Relaxed surfaces of ScRh3Al2 (P-3m1)

Miller indices refer to the conventional cell with roughly a = 4.4 Å, c = 10.7 Å. A slab's termination, or an adsorbate's site, needn't be the most stable one. Unless it was free, the lattice is the bulk crystal's, which may come from another functional.

A (10-14) slab (20 Al, 30 Rh and 10 Sc atoms), relaxed in r2SCAN:
60
Lattice="4.3169 0 0 0 18.3285 0 0 0 23.7292" pbc="T T F"
Sc 2.158 6.107 7.303
Sc 2.158 12.358 7.368
Al 2.158 2.917 7.497
Al 2.158 9.262 7.466
Rh 0 4.449 7.575
Rh 0 7.761 7.565
Rh 0 10.74 7.626
Al 2.158 15.37 7.609
Al 2.158 18.245 7.625
Rh 0 1.387 7.657
Rh 0 13.947 7.79
Rh 0 16.808 7.796
Rh 2.158 4.61 9.61
Al 0 6.132 9.553
Rh 2.158 7.655 9.598
Rh 2.158 1.456 9.724
Sc 0 3.026 9.669
Sc 0 9.238 9.661
Rh 2.158 10.84 9.735
Al 0 12.298 9.674
Rh 2.158 13.787 9.794
Al 0 15.308 9.828
Rh 2.158 16.762 9.802
Al 0 18.294 9.765
Rh 0 4.624 11.823
Sc 2.158 6.157 11.766
Rh 0 7.722 11.84
Al 2.158 9.237 11.811
Rh 0 13.706 11.849
Rh 0 1.531 11.906
Al 2.158 3.077 11.865
Rh 0 10.777 11.881
Al 2.158 12.242 11.865
Al 2.158 15.246 11.919
Rh 0 16.762 11.889
Sc 2.158 18.327 11.963
Rh 2.158 7.722 13.928
Al 0 9.175 13.901
Rh 2.158 10.696 13.936
Rh 2.158 4.699 14.005
Al 0 6.19 13.964
Rh 2.158 13.644 13.994
Rh 2.158 1.545 14.119
Sc 0 3.129 14.06
Al 0 12.185 14.055
Sc 0 15.245 14.068
Rh 2.158 16.828 14.131
Al 0 0.023 14.176
Rh 0 7.676 15.933
Rh 0 10.536 15.939
Rh 0 4.768 16.072
Al 2.158 6.238 16.104
Al 2.158 9.114 16.12
Rh 0 13.744 16.103
Rh 0 1.706 16.154
Al 2.158 3.237 16.232
Rh 0 16.723 16.164
Al 2.158 15.222 16.263
Sc 2.158 0.048 16.426
Sc 2.158 12.126 16.361

A (11-20) slab (20 Al, 30 Rh and 10 Sc atoms), relaxed in r2SCAN:
60
Lattice="7.477 0 0 0 10.5977 0 0 0 23.5337" pbc="T T F"
Sc 2.498 1.793 7.26
Sc 4.979 8.804 7.26
Al 0 0 7.397
Rh 5.045 0.944 7.527
Rh 7.457 2.731 7.535
Al 4.993 3.569 7.454
Al 0 5.299 7.537
Al 2.484 7.028 7.454
Rh 0.02 7.866 7.535
Rh 2.432 9.654 7.527
Rh 2.504 4.496 7.627
Rh 4.973 6.102 7.627
Al 3.739 0 9.53
Rh 1.272 0.919 9.567
Sc 6.234 1.785 9.596
Rh 3.718 2.728 9.593
Al 1.241 3.543 9.59
Al 6.236 7.054 9.59
Rh 3.759 7.869 9.593
Sc 1.243 8.813 9.596
Rh 6.205 9.679 9.567
Rh 6.237 4.477 9.687
Al 3.739 5.299 9.661
Rh 1.24 6.121 9.687
Al 0 0 11.767
Rh 4.983 0.886 11.767
Sc 2.497 1.781 11.767
Rh 0.011 2.739 11.767
Al 4.963 3.547 11.767
Rh 2.489 4.468 11.767
Al 0 5.299 11.767
Rh 4.988 6.13 11.767
Al 2.514 7.051 11.767
Rh 7.466 7.859 11.767
Sc 4.98 8.816 11.767
Rh 2.494 9.711 11.767
Rh 6.237 4.477 13.847
Rh 1.24 6.121 13.847
Sc 6.234 1.785 13.937
Rh 3.718 2.728 13.941
Al 1.241 3.543 13.944
Al 3.739 5.299 13.872
Al 6.236 7.054 13.944
Rh 3.759 7.869 13.941
Sc 1.243 8.813 13.937
Al 3.739 0 14.004
Rh 1.272 0.919 13.967
Rh 6.205 9.679 13.967
Rh 2.504 4.496 15.906
Rh 4.973 6.102 15.906
Rh 5.045 0.944 16.007
Rh 7.457 2.731 15.999
Al 0 5.299 15.997
Rh 0.02 7.866 15.999
Rh 2.432 9.654 16.007
Al 0 0 16.137
Al 4.993 3.569 16.08
Al 2.484 7.028 16.08
Sc 2.498 1.793 16.274
Sc 4.979 8.804 16.274

A (10-13) slab (32 Al, 48 Rh and 16 Sc atoms), relaxed in r2SCAN:
96
Lattice="8.6337 0 0 2.1584 15.4304 0 0 0 25.1705" pbc="T T F"
Al 8.633 3.45 7.764
Rh 2.073 2.048 7.942
Rh 6.56 2.046 7.939
Al 8.633 0.616 7.979
Al 4.317 0.663 7.983
Sc 2.159 13.032 8.144
Sc 6.474 13.049 8.13
Rh 4.317 14.665 8.311
Rh 8.634 14.665 8.312
Rh 4.315 11.507 8.63
Rh 8.634 11.51 8.632
Al 2.157 10.036 8.68
Al 6.476 10.047 8.676
Sc 2.157 6.948 8.907
Sc 6.476 6.944 8.915
Rh 4.315 8.586 8.996
Rh 8.635 8.585 8.978
Rh 8.635 5.356 9.363
Rh 4.315 5.384 9.465
Al 2.197 3.896 9.578
Al 6.436 3.895 9.576
Rh 4.316 2.391 9.823
Rh 8.633 2.338 9.957
Al 2.17 0.922 10.134
Al 6.463 0.921 10.133
Rh 2.159 14.837 10.326
Rh 6.474 14.838 10.313
Al 4.315 13.347 10.423
Al 8.636 13.348 10.424
Rh 2.158 11.918 10.712
Rh 6.475 11.927 10.691
Sc 4.311 10.332 10.867
Sc 8.64 10.329 10.865
Rh 2.157 8.759 11.036
Rh 6.477 8.762 11.02
Al 4.317 7.271 11.213
Al 8.634 7.284 11.205
Rh 2.137 5.776 11.448
Rh 6.496 5.774 11.441
Sc 4.318 4.261 11.756
Sc 8.632 4.257 11.77
Rh 2.155 2.691 11.94
Rh 6.478 2.688 11.936
Al 4.317 1.217 12.149
Al 8.633 1.179 12.225
Rh 8.631 15.079 12.35
Rh 4.319 15.079 12.35
Al 2.158 13.632 12.59
Al 6.476 13.638 12.58
Rh 4.315 12.192 12.82
Rh 8.636 12.191 12.821
Al 6.476 10.66 12.946
Al 2.159 10.623 13.021
Rh 4.32 9.148 13.23
Rh 8.631 9.152 13.235
Sc 2.157 7.579 13.415
Sc 6.477 7.582 13.4
Rh 4.339 6.063 13.723
Rh 8.613 6.066 13.729
Al 2.159 4.569 13.957
Al 6.475 4.555 13.965
Rh 4.319 3.081 14.134
Rh 8.632 3.078 14.15
Sc 2.164 1.508 14.304
Sc 6.469 1.511 14.305
Rh 2.158 15.343 14.479
Rh 6.475 15.352 14.459
Al 4.319 13.923 14.748
Al 8.632 13.923 14.746
Rh 6.475 12.433 14.844
Rh 2.159 12.432 14.858
Al 4.305 10.918 15.036
Al 8.646 10.919 15.038
Rh 6.476 9.501 15.214
Rh 2.159 9.449 15.347
Al 4.279 7.943 15.593
Al 8.673 7.945 15.594
Rh 2.16 6.456 15.705
Rh 6.474 6.483 15.808
Rh 2.161 3.254 16.174
Rh 6.474 3.255 16.192
Sc 4.319 4.892 16.263
Sc 8.633 4.896 16.255
Rh 2.16 0.332 16.54
Rh 6.475 0.33 16.538
Al 4.318 1.804 16.491
Al 8.633 1.793 16.495
Rh 4.317 12.605 16.859
Rh 8.634 12.605 16.859
Sc 2.16 14.221 17.041
Sc 6.475 14.238 17.026
Rh 4.402 9.792 17.229
Rh 8.549 9.793 17.231
Al 2.158 11.177 17.188
Al 6.476 11.224 17.191
Al 6.476 8.39 17.406

A (0001) slab (4 Al, 6 Rh and 2 Sc atoms), relaxed in r2SCAN with the first 4 atoms held:
12
Lattice="4.3169 0 0 -2.1584 3.7385 0 0 0 24.5967" pbc="T T F"
Rh 0 0 11.112
Al 2.158 1.246 11.923
Rh 0 2.492 12.834
Al 0 0 13.649
Rh 0 2.492 7.691
Al 0 0 8.355
Rh 2.158 1.246 9.257
Sc 0 2.492 10.127
Rh 2.158 1.246 14.49
Al 0 2.492 15.423
Rh 0 0 16.103
Sc 2.158 1.246 17.141
